Relaxed surfaces of TaBeB (P63/mmc)

Miller indices refer to the conventional cell with roughly a = 3.2 Å, c = 6.5 Å. A slab's termination, or an adsorbate's site, needn't be the most stable one. Unless it was free, the lattice is the bulk crystal's, which may come from another functional.

A (10-12) slab (8 B, 8 Be and 8 Ta atoms), relaxed in RPBE:
24
Lattice="3.2716 0 0 0 8.6695 0 0 0 22.0476" pbc="T T F"
Be 1.636 0.634 7.326
B 0 5.139 7.571
Ta 0 2.421 7.922
Be 1.636 4.301 7.917
Ta 1.636 6.739 7.928
B 0 8.657 8.065
B 1.636 3.093 9.543
Be 0 7.459 9.594
Ta 1.636 0.64 9.931
Ta 0 4.961 9.957
Be 0 2.487 10.319
B 1.636 6.808 10.282
Be 1.636 5.592 11.729
B 0 1.272 11.766
Ta 1.636 3.118 12.091
Ta 0 7.439 12.117
Be 1.636 0.62 12.454
B 0 4.986 12.505
B 1.636 8.092 13.982
Ta 0 1.34 14.12
Be 0 3.778 14.13
Ta 1.636 5.658 14.126
B 1.636 2.94 14.477
Be 0 7.445 14.722

A (10-12) slab with O added as an adsorbate (16 B, 16 Be, 1 O and 16 Ta atoms), relaxed in RPBE with the first 24 atoms held:
49
Lattice="6.5433 0 0 0 8.6695 0 0 0 22.0476" pbc="T T F"
Be 1.636 0.634 6.076
Be 4.907 0.634 6.076
B 0 5.139 6.321
B 3.272 5.139 6.321
Ta 0 2.421 6.672
Ta 3.272 2.421 6.672
Be 1.636 4.301 6.667
Be 4.907 4.301 6.667
Ta 1.636 6.739 6.678
Ta 4.907 6.739 6.678
B 0 8.657 6.815
B 3.272 8.657 6.815
B 1.636 3.093 8.293
B 4.907 3.093 8.293
Be 0 7.459 8.344
Be 3.272 7.459 8.344
Ta 1.636 0.64 8.681
Ta 4.907 0.64 8.681
Ta 0 4.961 8.707
Ta 3.272 4.961 8.707
B 1.636 6.808 9.032
B 4.907 6.808 9.032
Be 0 2.487 9.069
Be 3.272 2.487 9.069
B 0 1.27 10.509
B 3.272 1.27 10.513
Be 1.641 5.595 10.488
Be 4.902 5.596 10.488
Ta 1.646 3.122 10.833
Ta 4.898 3.122 10.833
Ta 0 7.433 10.866
Ta 3.272 7.439 10.855
Be 1.633 0.617 11.196
Be 4.91 0.617 11.196
B 0 4.991 11.242
B 3.272 4.971 11.24
Be 0 3.709 12.74
B 1.643 8.096 12.701
B 4.901 8.096 12.701
Ta 0 1.341 12.874
Ta 3.272 1.34 12.869
Be 3.272 3.795 12.871
Ta 1.614 5.677 12.935
Ta 4.93 5.677 12.936
B 1.63 2.929 13.213
B 4.913 2.929 13.213
Be 3.272 7.456 13.438
Be 0 7.485 13.559
O 0 6.031 14.214
